Relaxed structures from a DFT study of these cases:
- MoCl5 adsorbed on a full inhibitor layer of butanal (bound by butanal → C4H7O* + H*; 3.8 per nm²) on bare C54-TiSi2(001)
- MoCl5 adsorbed on a full inhibitor layer of butanal (bound by butanal → C4H7O* + H*; 3.8 per nm²), less one molecule per cell, on bare C54-TiSi2(001)
- the reaction MoCl5 → MoCl4* + Cl* at a full inhibitor layer of butanal (bound by butanal → C4H7O* + H*; 3.8 per nm²), less one molecule per cell, on bare C54-TiSi2(001)

They can include metastable forms and reference structures, such as a clean host or a free molecule. Learned potentials proposed many of the starting structures, and made any amorphous part.

A slab (C24Cl5H48MoO6Si64Ti32, net moment 0.7 μB), relaxed in r2SCAN+rVV10 with the first 48 atoms held:
180
Lattice="12.5473 0 0 -1.763 12.492 0 0 0 27.5" pbc="T T F"
Si 4.962 0.254 6
Ti 2.242 0.781 6
Si 12.07 1.307 6
Si 9.447 1.816 6
Ti 6.727 2.342 6
Si 4.008 2.869 6
Si 1.384 3.377 6
Ti 11.212 3.904 6
Si 8.493 4.43 6
Si 5.869 4.939 6
Ti 3.15 5.465 6
Si 0.43 5.992 6
Si 10.354 6.5 6
Ti 7.634 7.027 6
Si 4.915 7.553 6
Si 2.292 8.062 6
Ti -0.428 8.588 6
Si 9.4 9.115 6
Si 6.776 9.623 6
Ti 4.057 10.15 6
Si 1.338 10.676 6
Si -1.286 11.184 6
Ti 8.542 11.711 6
Si 5.822 12.238 6
Ti 0 0 8.127
Si 9.828 0.527 8.127
Si 7.204 1.035 8.127
Ti 4.485 1.562 8.127
Si 1.765 2.088 8.127
Si 11.689 2.596 8.127
Ti 8.97 3.123 8.127
Si 6.25 3.65 8.127
Si 3.627 4.158 8.127
Ti 0.907 4.684 8.127
Si 10.735 5.211 8.127
Si 8.112 5.719 8.127
Ti 5.392 6.246 8.127
Si 2.673 6.773 8.127
Si 0.049 7.281 8.127
Ti 9.877 7.808 8.127
Si 7.158 8.334 8.127
Si 4.534 8.842 8.127
Ti 1.815 9.369 8.127
Si -0.905 9.896 8.127
Si 9.019 10.404 8.127
Ti 6.299 10.931 8.127
Si 3.58 11.457 8.127
Si 0.956 11.965 8.127
Si -0.042 3.68 10.212
Si 9.845 4.157 10.249
Ti 7.163 4.674 10.208
Si 9.867 11.483 10.25
Si 3.614 0.517 10.252
Si 0.888 1.05 10.276
Ti 10.781 1.576 10.277
Si 8.067 2.12 10.276
Ti 2.653 3.174 10.277
Si 4.434 5.217 10.335
Si 1.82 5.804 10.332
Ti 11.632 6.293 10.304
Si 8.942 6.754 10.269
Si 6.304 7.25 10.25
Ti 3.607 7.777 10.267
Si 0.936 8.319 10.331
Si 10.789 8.82 10.271
Ti 8.076 9.324 10.329
Si 5.39 9.908 10.273
Si 2.731 10.362 10.318
Ti -0.011 10.965 10.274
Si 7.191 11.969 10.323
Ti 4.52 12.47 10.273
Si 5.363 2.585 10.357
Si 2.954 1.674 12.248
Si 11.148 0.126 12.32
Si 10.601 3.093 12.326
Si -0.322 4.964 12.317
Si 6.852 6.003 12.259
Si 0.252 9.566 12.317
Si 6.076 1.303 12.369
Ti 0.554 2.523 12.38
Si 7.446 3.349 12.352
Si 2.246 4.56 12.385
Ti 5.91 8.608 12.397
Si 3.373 9.115 12.352
Ti 10.277 10.204 12.399
Si 7.719 10.784 12.391
Si 4.782 11.067 12.405
Si -0.347 12.412 12.367
Ti 8.644 0.923 12.536
Ti 9.38 5.41 12.467
Si 4.154 6.574 12.465
Si 11.308 7.73 12.453
Si 8.427 7.951 12.466
Ti 2.278 11.749 12.455
Ti 4.915 3.964 12.621
Ti 1.337 7.097 12.803
H 6.013 5.349 13.389
O 3.928 2.231 13.475
H 5.111 7.394 13.477
O 1.217 10.291 13.504
O 9.69 2.352 13.586
H 0.012 5.806 13.573
H 7.372 8.357 13.606
H 3.695 11.421 13.553
C 4.755 1 13.675
C 8.797 3.537 13.673
C 9.912 7.402 13.738
C 6.249 11.109 13.681
C 10.817 12.175 13.672
H 3.083 6.811 13.756
C 2.093 9.099 13.768
O 9.99 6.036 14.099
O 10.761 10.82 14.095
O 6.44 12.463 14.082
H 12.291 1.632 14.572
Cl 1.437 3.366 14.595
H 5.895 9.182 14.675
Mo 3.16 5.302 14.787
H 9.453 9.223 14.825
C -0.048 0.6 14.892
C 5.998 10.259 14.919
Cl 5.197 3.986 15.016
C 9.629 8.166 15.03
C 8.519 3.822 15.123
C 5.026 0.814 15.156
H 8.011 4.787 15.204
C 2.576 9.306 15.177
H 3.24 10.182 15.158
Cl 1.177 6.581 15.304
H 5.019 10.532 15.324
H 3.777 12.354 15.305
H 0.934 0.616 15.377
H 8.698 7.756 15.446
H 10.444 0.489 15.53
H 5.714 1.584 15.522
H 7.805 3.074 15.502
H 10.578 4.347 15.54
H -0.888 8.423 15.545
H 3.203 8.472 15.477
H 3.07 0.076 15.636
H 8.028 10.245 15.625
Cl 4.712 6.861 15.784
C 11.435 0.226 15.916
H 3.259 1.811 15.857
C 3.757 0.85 16.001
C 9.764 3.792 16.012
C 10.764 8.026 16.027
C 7.029 10.429 16.024
H 9.679 11.636 16.048
H 10.095 2.757 16.107
H 10.95 6.968 16.221
H 0.678 8.942 16.153
H 1.169 10.615 16.173
C 1.54 9.592 16.267
H 7.013 11.477 16.332
H 6.828 8.47 16.947
Cl 2.871 4.547 17.033
H 11.845 1.983 17.14
C 6.75 9.526 17.216
H 10.351 9.836 17.151
C 11.71 0.905 17.253
H 9.18 5.424 17.309
C 10.501 8.767 17.327
C 9.471 4.373 17.388
C 4.05 0.656 17.479
C 2.157 9.365 17.641
H 5.74 9.684 17.601
H 0.077 0.509 17.7
H 2.803 12.203 17.666
H 2.394 8.308 17.784
H 9.611 8.38 17.828
H 3.088 9.926 17.756
H 4.68 1.467 17.851
H 8.652 3.841 17.877
H 10.893 0.74 17.957
H 10.347 4.316 18.036
H -1.204 8.658 18.013
H 7.452 9.723 18.028
H 3.131 0.66 18.069
H 1.482 9.678 18.44

A slab (C24Cl5H48MoO6Si64Ti32, net moment 0.8 μB), relaxed in r2SCAN+rVV10 with the first 48 atoms held:
180
Lattice="12.5473 0 0 -1.763 12.492 0 0 0 27.5" pbc="T T F"
Si 4.962 0.254 6
Ti 2.242 0.781 6
Si 12.07 1.307 6
Si 9.447 1.816 6
Ti 6.727 2.342 6
Si 4.008 2.869 6
Si 1.384 3.377 6
Ti 11.212 3.904 6
Si 8.493 4.43 6
Si 5.869 4.939 6
Ti 3.15 5.465 6
Si 0.43 5.992 6
Si 10.354 6.5 6
Ti 7.634 7.027 6
Si 4.915 7.553 6
Si 2.292 8.062 6
Ti -0.428 8.588 6
Si 9.4 9.115 6
Si 6.776 9.623 6
Ti 4.057 10.15 6
Si 1.338 10.676 6
Si -1.286 11.184 6
Ti 8.542 11.711 6
Si 5.822 12.238 6
Ti 0 0 8.127
Si 9.828 0.527 8.127
Si 7.204 1.035 8.127
Ti 4.485 1.562 8.127
Si 1.765 2.088 8.127
Si 11.689 2.596 8.127
Ti 8.97 3.123 8.127
Si 6.25 3.65 8.127
Si 3.627 4.158 8.127
Ti 0.907 4.684 8.127
Si 10.735 5.211 8.127
Si 8.112 5.719 8.127
Ti 5.392 6.246 8.127
Si 2.673 6.773 8.127
Si 0.049 7.281 8.127
Ti 9.877 7.808 8.127
Si 7.158 8.334 8.127
Si 4.534 8.842 8.127
Ti 1.815 9.369 8.127
Si -0.905 9.896 8.127
Si 9.019 10.404 8.127
Ti 6.299 10.931 8.127
Si 3.58 11.457 8.127
Si 0.956 11.965 8.127
Si -0.041 3.679 10.208
Si 9.837 4.167 10.249
Ti 7.161 4.67 10.211
Si 9.87 11.468 10.225
Si 3.61 0.518 10.263
Si 0.895 1.042 10.284
Ti 10.779 1.582 10.267
Si 8.062 2.126 10.277
Ti 2.655 3.171 10.281
Si 4.434 5.216 10.336
Si 1.825 5.8 10.338
Ti 11.632 6.297 10.304
Si 8.943 6.75 10.269
Si 6.305 7.245 10.251
Ti 3.606 7.776 10.271
Si 0.936 8.319 10.33
Si 10.785 8.825 10.276
Ti 8.073 9.32 10.324
Si 5.386 9.905 10.274
Si 2.73 10.365 10.327
Ti -0.014 10.977 10.282
Si 7.191 11.967 10.318
Ti 4.523 12.465 10.268
Si 5.361 2.589 10.355
Si 11.157 0.114 12.26
Si 6.08 1.302 12.343
Si 2.964 1.689 12.267
Si 10.599 3.108 12.309
Si -0.314 4.964 12.312
Si 6.852 5.995 12.26
Si 0.245 9.568 12.308
Ti 0.547 2.521 12.377
Si 7.446 3.354 12.377
Si 2.247 4.553 12.393
Ti 5.906 8.602 12.395
Si 3.371 9.113 12.365
Ti 10.271 10.232 12.401
Si 7.713 10.771 12.376
Si 4.784 11.062 12.414
Si -0.342 12.434 12.425
Ti 8.654 0.924 12.52
Ti 9.385 5.419 12.478
Si 4.143 6.572 12.471
Si 11.308 7.737 12.456
Si 8.421 7.941 12.457
Ti 2.288 11.757 12.474
Ti 4.912 3.963 12.635
Ti 1.336 7.095 12.813
H 6.002 5.358 13.391
O 3.946 2.217 13.505
H 5.098 7.395 13.485
O 1.219 10.282 13.488
O 9.698 2.348 13.561
H 0.009 5.802 13.573
H 7.366 8.341 13.595
H 3.7 11.421 13.567
C 4.79 0.99 13.686
C 8.811 3.534 13.686
C 9.911 7.412 13.736
C 6.261 11.105 13.684
C 10.812 12.135 13.694
H 3.063 6.805 13.756
C 2.086 9.09 13.781
O 10.005 6.05 14.109
O 10.775 10.786 14.112
O 6.483 12.455 14.068
H 12.039 1.569 14.581
Cl 1.391 3.279 14.598
H 5.96 9.184 14.675
Mo 3.137 5.287 14.806
H 9.299 9.216 14.782
C 12.137 0.513 14.873
C 6.054 10.257 14.931
Cl 5.2 4.018 15.027
C 9.598 8.193 15.011
C 5.259 0.887 15.13
H 11.122 0.204 15.163
C 8.602 3.803 15.153
C 2.547 9.342 15.195
H 3.187 10.239 15.154
H 4.057 12.449 15.245
H 5.982 1.682 15.345
H 8.116 4.775 15.272
Cl 1.144 6.554 15.314
H 10.697 4.271 15.43
H 5.08 10.507 15.366
H 8.726 7.703 15.465
H 3.187 8.534 15.536
H -0.944 8.704 15.49
H 8.085 10.686 15.524
H 7.9 3.059 15.559
H 1.527 0.711 15.759
Cl 4.653 6.875 15.807
H 3.471 1.77 15.932
H 0.856 10.479 15.927
C 9.903 3.744 15.965
C 10.76 8.219 15.988
C 7.134 10.44 16.006
H 3.57 0.023 16.136
C 0.53 0.39 16.066
H 10.216 2.7 16.052
C 4.151 0.95 16.174
H 11.066 7.196 16.221
C 1.488 9.648 16.255
H -1.158 11.826 16.339
H 0.837 8.79 16.398
H 7.282 9.489 16.524
H 6.647 12.488 16.544
H 0.025 2.281 17.006
Cl 2.844 4.499 17.03
H 10.098 9.998 17.035
C 6.781 11.518 17.025
C 0.057 1.218 17.253
C 9.741 4.353 17.35
H 9.444 5.402 17.279
C 10.41 8.975 17.261
H 2.872 10.81 17.463
H 5.853 11.266 17.545
H 11.604 0.912 17.572
C 4.717 1.178 17.568
H 5.184 2.163 17.629
C 2.169 9.981 17.577
H 5.473 0.43 17.824
H 9.592 8.487 17.798
H 7.567 11.609 17.778
H 8.979 3.83 17.932
H 10.679 4.307 17.905
H 11.266 9.026 17.936
H 2.727 9.12 17.951
H 0.732 1.099 18.102
H 3.933 1.138 18.326
H 1.441 10.27 18.338

A slab (C24H48O6Si64Ti32), relaxed in r2SCAN+rVV10 with the first 48 atoms held:
174
Lattice="12.5473 0 0 -1.763 12.492 0 0 0 25" pbc="T T F"
Si 4.962 0.254 6
Ti 2.242 0.781 6
Si 12.07 1.307 6
Si 9.447 1.816 6
Ti 6.727 2.342 6
Si 4.008 2.869 6
Si 1.384 3.377 6
Ti 11.212 3.904 6
Si 8.493 4.43 6
Si 5.869 4.939 6
Ti 3.15 5.465 6
Si 0.43 5.992 6
Si 10.354 6.5 6
Ti 7.634 7.027 6
Si 4.915 7.553 6
Si 2.292 8.062 6
Ti -0.428 8.588 6
Si 9.4 9.115 6
Si 6.776 9.623 6
Ti 4.057 10.15 6
Si 1.338 10.676 6
Si -1.286 11.184 6
Ti 8.542 11.711 6
Si 5.822 12.238 6
Ti 0 0 8.127
Si 9.828 0.527 8.127
Si 7.204 1.035 8.127
Ti 4.485 1.562 8.127
Si 1.765 2.088 8.127
Si 11.689 2.596 8.127
Ti 8.97 3.123 8.127
Si 6.25 3.65 8.127
Si 3.627 4.158 8.127
Ti 0.907 4.684 8.127
Si 10.735 5.211 8.127
Si 8.112 5.719 8.127
Ti 5.392 6.246 8.127
Si 2.673 6.773 8.127
Si 0.049 7.281 8.127
Ti 9.877 7.808 8.127
Si 7.158 8.334 8.127
Si 4.534 8.842 8.127
Ti 1.815 9.369 8.127
Si -0.905 9.896 8.127
Si 9.019 10.404 8.127
Ti 6.299 10.931 8.127
Si 3.58 11.457 8.127
Si 0.956 11.965 8.127
Ti 2.681 3.144 10.217
Si -0.023 3.701 10.217
Ti 7.154 4.681 10.222
Si 4.437 5.216 10.231
Si 6.316 7.234 10.249
Si 9.882 11.464 10.248
Si 3.595 0.56 10.323
Si 0.916 1.038 10.269
Ti 10.788 1.595 10.264
Si 8.083 2.139 10.282
Si 5.386 2.571 10.296
Si 9.839 4.188 10.258
Si 1.856 5.715 10.307
Ti 11.651 6.275 10.341
Si 8.934 6.754 10.29
Ti 3.599 7.766 10.277
Si 0.918 8.366 10.292
Si 10.768 8.83 10.285
Ti 8.073 9.331 10.339
Si 5.389 9.898 10.305
Si 2.724 10.395 10.345
Ti 0 10.975 10.293
Si 7.189 11.962 10.326
Ti 4.523 12.457 10.293
Si 11.137 0.163 12.259
Si 6.048 1.338 12.328
Ti 0.469 2.44 12.301
Si 10.581 3.146 12.324
Si 2.179 4.396 12.342
Si 6.732 5.933 12.321
Si 3.377 9.104 12.335
Si 0.295 9.601 12.345
Si 2.916 1.877 12.41
Si 7.402 3.37 12.371
Ti 4.869 3.939 12.391
Si 11.324 7.765 12.435
Ti 5.868 8.501 12.409
Ti 10.289 10.236 12.441
Si 7.717 10.779 12.405
Si -0.276 12.463 12.404
Ti 8.626 0.926 12.513
Si -0.219 4.984 12.461
Ti 9.355 5.424 12.499
Si 3.989 6.441 12.495
Ti 1.406 7.158 12.494
Si 8.402 7.959 12.477
Si 4.775 11.067 12.48
Ti 2.29 11.817 12.549
H 6.091 4.947 13.519
O 4.004 2.411 13.626
O 9.656 2.376 13.56
H 2.844 6.752 13.607
H 4.898 7.35 13.569
H 7.341 8.333 13.638
O 1.287 10.203 13.598
C 10.79 12.342 13.625
C 4.796 1.121 13.733
C 8.769 3.56 13.677
H 0.184 5.997 13.68
C 9.918 7.439 13.723
C 2.078 8.916 13.743
C 6.281 11.146 13.723
H 3.704 11.463 13.663
O 8.26 0.01 14.099
O 9.983 6.081 14.125
O 10.647 11.015 14.127
H -0.103 1.912 14.399
C 12.414 0.856 14.765
H 5.989 9.269 14.78
H 9.436 9.288 14.764
C 9.714 8.257 14.993
C 6.12 10.34 15.009
C 5.358 1.082 15.137
C 8.5 3.814 15.139
C 2.671 8.936 15.135
H 6.197 0.383 15.159
H 11.407 0.773 15.197
H 8.019 4.791 15.241
H 3.429 8.15 15.207
H 1.908 0.77 15.349
H -0.784 8.708 15.328
H 3.204 9.894 15.256
H 5.787 2.075 15.354
H 8.186 10.787 15.438
H 7.782 3.068 15.515
H 10.568 4.303 15.52
H 8.856 7.814 15.516
H 5.181 10.649 15.487
C 0.932 0.691 15.833
C 10.939 8.26 15.89
C 9.759 3.757 16.012
C 7.281 10.536 15.998
H 2.135 12.264 16.021
H 10.08 2.716 16.103
H 11.228 7.228 16.113
C 4.374 0.735 16.248
H 1.181 7.849 16.245
H 0.929 9.588 16.202
H -0.899 12.166 16.229
H 3.58 1.485 16.269
C 1.695 8.814 16.298
H 7.485 9.59 16.507
H 8.564 0.082 16.565
H 0.888 2.735 16.556
C 0.799 1.717 16.948
H 10.416 10.076 16.94
C 7.019 11.616 17.04
C 10.7 9.045 17.17
H 9.254 5.41 17.312
H -0.172 1.635 17.443
C 9.506 4.349 17.39
C 5.056 0.674 17.607
C 2.411 8.965 17.634
H 4.076 12.405 17.618
H 1.573 1.583 17.706
H 2.901 9.94 17.702
H 6.168 11.35 17.673
H 7.886 11.744 17.693
H 3.181 8.198 17.758
H 9.896 8.6 17.762
H -0.952 9.073 17.795
H 5.527 1.63 17.851
H 8.675 3.846 17.892
H 10.385 4.26 18.031
H 4.347 0.438 18.403
H 1.719 8.881 18.474

A slab (C24Cl5H48MoO6Si64Ti32, net moment 0.7 μB), relaxed in r2SCAN+rVV10 with the first 48 atoms held:
180
Lattice="12.5473 0 0 -1.763 12.492 0 0 0 27.5" pbc="T T F"
Si 4.962 0.254 6
Ti 2.242 0.781 6
Si 12.07 1.307 6
Si 9.447 1.816 6
Ti 6.727 2.342 6
Si 4.008 2.869 6
Si 1.384 3.377 6
Ti 11.212 3.904 6
Si 8.493 4.43 6
Si 5.869 4.939 6
Ti 3.15 5.465 6
Si 0.43 5.992 6
Si 10.354 6.5 6
Ti 7.634 7.027 6
Si 4.915 7.553 6
Si 2.292 8.062 6
Ti -0.428 8.588 6
Si 9.4 9.115 6
Si 6.776 9.623 6
Ti 4.057 10.15 6
Si 1.338 10.676 6
Si -1.286 11.184 6
Ti 8.542 11.711 6
Si 5.822 12.238 6
Ti 0 0 8.127
Si 9.828 0.527 8.127
Si 7.204 1.035 8.127
Ti 4.485 1.562 8.127
Si 1.765 2.088 8.127
Si 11.689 2.596 8.127
Ti 8.97 3.123 8.127
Si 6.25 3.65 8.127
Si 3.627 4.158 8.127
Ti 0.907 4.684 8.127
Si 10.735 5.211 8.127
Si 8.112 5.719 8.127
Ti 5.392 6.246 8.127
Si 2.673 6.773 8.127
Si 0.049 7.281 8.127
Ti 9.877 7.808 8.127
Si 7.158 8.334 8.127
Si 4.534 8.842 8.127
Ti 1.815 9.369 8.127
Si -0.905 9.896 8.127
Si 9.019 10.404 8.127
Ti 6.299 10.931 8.127
Si 3.58 11.457 8.127
Si 0.956 11.965 8.127
Si -0.042 3.68 10.212
Si 9.844 4.158 10.25
Ti 7.162 4.673 10.207
Si 3.614 0.516 10.253
Si 0.888 1.05 10.276
Ti 10.781 1.577 10.277
Si 8.067 2.121 10.276
Ti 2.654 3.173 10.277
Si 4.434 5.218 10.335
Si 1.822 5.803 10.331
Ti 11.633 6.293 10.303
Si 8.943 6.753 10.268
Si 6.304 7.249 10.251
Ti 3.608 7.776 10.266
Si 0.936 8.318 10.331
Si 10.789 8.82 10.27
Ti 8.076 9.325 10.329
Si 5.39 9.908 10.273
Si 2.732 10.362 10.318
Ti -0.012 10.966 10.274
Si 9.865 11.484 10.25
Si 7.19 11.97 10.323
Ti 4.519 12.47 10.273
Si 5.363 2.585 10.357
Si 2.955 1.673 12.249
Si 11.148 0.129 12.322
Si 10.603 3.095 12.325
Si -0.319 4.964 12.315
Si 6.855 6.002 12.258
Si 0.253 9.566 12.316
Si 6.077 1.303 12.369
Ti 0.555 2.524 12.381
Si 7.447 3.351 12.353
Si 2.25 4.558 12.386
Ti 5.911 8.611 12.399
Si 3.372 9.115 12.352
Ti 10.277 10.202 12.398
Si 7.72 10.785 12.39
Si 4.78 11.065 12.405
Si -0.348 12.413 12.368
Ti 8.645 0.927 12.536
Ti 9.383 5.413 12.469
Si 4.152 6.575 12.466
Si 11.309 7.73 12.45
Si 8.426 7.949 12.463
Ti 2.278 11.749 12.456
Ti 4.917 3.965 12.621
Ti 1.339 7.096 12.802
H 6.01 5.352 13.387
O 3.929 2.231 13.475
H 5.112 7.392 13.476
O 1.218 10.289 13.505
O 9.692 2.355 13.587
H 0.014 5.808 13.571
H 7.372 8.355 13.604
H 3.695 11.42 13.554
C 4.756 0.999 13.675
C 8.799 3.539 13.673
C 9.913 7.405 13.735
C 6.247 11.106 13.681
C 10.814 12.177 13.673
H 3.084 6.813 13.759
C 2.092 9.096 13.769
O 9.997 6.04 14.101
O 10.754 10.823 14.095
O 6.438 12.46 14.078
H 12.296 1.634 14.571
Cl 1.438 3.366 14.596
H 5.907 9.178 14.676
Mo 3.163 5.299 14.787
H 9.416 9.224 14.809
C -0.046 0.603 14.893
C 5.998 10.256 14.92
Cl 5.202 3.985 15.016
C 9.628 8.175 15.022
C 8.521 3.828 15.123
C 5.028 0.813 15.156
H 8.015 4.794 15.2
C 2.58 9.305 15.176
H 3.23 10.192 15.154
Cl 1.177 6.576 15.303
H 5.016 10.52 15.322
H 3.784 12.356 15.304
H 0.938 0.616 15.376
H 10.447 0.5 15.532
H 5.71 1.587 15.523
H 7.807 3.083 15.505
H 10.594 4.321 15.518
H 8.715 7.743 15.455
H -0.899 8.534 15.518
H 3.223 8.48 15.469
H 3.083 0.053 15.648
H 8.027 10.264 15.631
H 3.246 1.794 15.841
Cl 4.717 6.859 15.784
C 11.437 0.234 15.918
C 3.758 0.843 16.001
C 9.768 3.8 16.01
C 10.78 8.083 16.004
C 7.025 10.435 16.028
H 10.078 2.761 16.138
H 9.678 11.644 16.052
H 11.022 7.033 16.183
H 0.717 8.89 16.199
H 1.144 10.581 16.176
C 1.554 9.574 16.281
H 6.997 11.483 16.338
H 6.845 8.472 16.944
Cl 2.878 4.55 17.034
H 11.857 1.992 17.137
H 9.233 5.489 17.25
C 6.754 9.525 17.216
H 10.279 9.852 17.158
C 11.716 0.915 17.253
C 10.493 8.792 17.317
C 9.493 4.434 17.365
C 4.053 0.679 17.482
C 2.209 9.394 17.645
H 5.741 9.671 17.6
H 0.081 0.515 17.701
H 3.123 9.988 17.728
H 2.82 12.237 17.686
H 4.67 1.506 17.84
H 2.484 8.348 17.801
H 9.633 8.348 17.824
H 8.659 3.942 17.871
H 10.898 0.757 17.958
H 10.367 4.372 18.016
H -1.199 8.723 17.991
H 7.453 9.727 18.03
H 3.134 0.679 18.071
H 1.542 9.7 18.453

A slab (C24H48O6Si64Ti32), relaxed in r2SCAN+rVV10 with the first 48 atoms held:
174
Lattice="12.5473 0 0 -1.763 12.492 0 0 0 25" pbc="T T F"
Si 4.962 0.254 6
Ti 2.242 0.781 6
Si 12.07 1.307 6
Si 9.447 1.816 6
Ti 6.727 2.342 6
Si 4.008 2.869 6
Si 1.384 3.377 6
Ti 11.212 3.904 6
Si 8.493 4.43 6
Si 5.869 4.939 6
Ti 3.15 5.465 6
Si 0.43 5.992 6
Si 10.354 6.5 6
Ti 7.634 7.027 6
Si 4.915 7.553 6
Si 2.292 8.062 6
Ti -0.428 8.588 6
Si 9.4 9.115 6
Si 6.776 9.623 6
Ti 4.057 10.15 6
Si 1.338 10.676 6
Si -1.286 11.184 6
Ti 8.542 11.711 6
Si 5.822 12.238 6
Ti 0 0 8.127
Si 9.828 0.527 8.127
Si 7.204 1.035 8.127
Ti 4.485 1.562 8.127
Si 1.765 2.088 8.127
Si 11.689 2.596 8.127
Ti 8.97 3.123 8.127
Si 6.25 3.65 8.127
Si 3.627 4.158 8.127
Ti 0.907 4.684 8.127
Si 10.735 5.211 8.127
Si 8.112 5.719 8.127
Ti 5.392 6.246 8.127
Si 2.673 6.773 8.127
Si 0.049 7.281 8.127
Ti 9.877 7.808 8.127
Si 7.158 8.334 8.127
Si 4.534 8.842 8.127
Ti 1.815 9.369 8.127
Si -0.905 9.896 8.127
Si 9.019 10.404 8.127
Ti 6.299 10.931 8.127
Si 3.58 11.457 8.127
Si 0.956 11.965 8.127
Ti 2.679 3.145 10.216
Si -0.027 3.702 10.222
Ti 7.155 4.684 10.213
Si 4.441 5.219 10.231
Si 6.314 7.238 10.25
Si 3.598 0.555 10.309
Si 0.908 1.049 10.255
Ti 10.791 1.595 10.281
Si 8.089 2.133 10.287
Si 5.389 2.568 10.299
Si 9.847 4.179 10.267
Si 1.852 5.718 10.299
Ti 11.651 6.271 10.341
Si 8.935 6.756 10.29
Ti 3.598 7.765 10.272
Si 0.918 8.361 10.288
Si 10.77 8.825 10.28
Ti 8.075 9.339 10.347
Si 5.394 9.899 10.304
Si 2.726 10.387 10.337
Ti 0.001 10.965 10.282
Si 9.873 11.487 10.273
Si 7.191 11.967 10.338
Ti 4.519 12.461 10.293
Si 11.145 0.189 12.329
Si 6.052 1.336 12.347
Ti 0.481 2.433 12.304
Si 7.395 3.369 12.345
Si 2.178 4.408 12.33
Si 6.744 5.939 12.312
Si 3.376 9.1 12.331
Si 0.294 9.591 12.341
Si -0.279 12.446 12.344
Si 2.93 1.848 12.388
Si 10.578 3.13 12.353
Ti 4.864 3.938 12.383
Si 11.324 7.756 12.43
Ti 5.869 8.506 12.412
Ti 10.294 10.214 12.435
Si 7.724 10.795 12.428
Ti 8.62 0.927 12.541
Si -0.225 4.978 12.464
Ti 9.353 5.423 12.502
Si 3.965 6.433 12.489
Ti 1.4 7.151 12.489
Si 8.409 7.97 12.48
Si 4.77 11.068 12.457
Ti 2.28 11.804 12.52
H 6.038 5.005 13.493
H 4.908 7.316 13.546
O 3.992 2.42 13.606
O 9.626 2.398 13.599
H 2.833 6.755 13.613
H 7.345 8.336 13.641
O 1.283 10.199 13.593
H 3.692 11.456 13.637
C -1.706 12.371 13.635
C 4.769 1.121 13.71
C 8.731 3.584 13.668
H 0.177 5.993 13.682
C 9.921 7.442 13.724
C 2.076 8.913 13.734
C 6.259 11.149 13.718
O 8.205 0.013 14.121
O 9.968 6.085 14.131
O 10.696 11.031 14.097
H 0.185 1.909 14.479
H 5.935 9.245 14.74
C 0.204 0.841 14.811
H 9.534 9.314 14.762
C 9.742 8.266 14.994
C 6.024 10.322 14.978
C 8.371 3.865 15.107
H 7.886 4.845 15.147
C 2.663 8.907 15.128
H 6.005 0.296 15.24
C 5.151 0.974 15.162
H 3.472 8.17 15.16
H 1.194 0.699 15.262
H 3.134 9.888 15.295
H -0.742 8.6 15.357
H 5.047 10.603 15.392
H 10.705 0.961 15.463
H 5.502 1.953 15.525
H 7.622 3.134 15.451
H 8.851 7.877 15.506
H 10.427 4.305 15.588
H 8.073 10.327 15.636
H 1.878 12.024 15.682
C 11.678 0.683 15.88
C 10.954 8.191 15.905
H 3.19 1.201 16.01
C 4.019 0.488 16.066
C 9.563 3.835 16.065
H 11.183 7.141 16.113
H 1.215 7.687 16.149
C 7.081 10.511 16.057
H 9.855 12.113 16.13
H 9.828 2.795 16.258
C 1.71 8.653 16.288
H 0.928 9.417 16.279
H 7.071 11.561 16.36
H 12.114 2.559 16.889
H 6.869 8.554 16.973
H 10.548 10.018 16.992
C 12.003 1.497 17.124
H 9.062 5.609 17.194
C 10.746 8.962 17.199
C 6.829 9.61 17.256
C 9.251 4.547 17.372
C 4.472 0.33 17.511
H 0.393 1.157 17.574
C 2.445 8.686 17.621
H 3.547 12.122 17.581
H 3.228 7.924 17.657
H 5.841 9.796 17.685
H 9.897 8.565 17.76
H -0.921 8.906 17.843
H 2.922 9.657 17.779
H 4.807 1.284 17.925
H 11.218 1.406 17.878
H 8.363 4.126 17.852
H 7.57 9.773 18.041
H 10.08 4.468 18.079
H 1.905 12.445 18.146
H 1.768 8.509 18.458
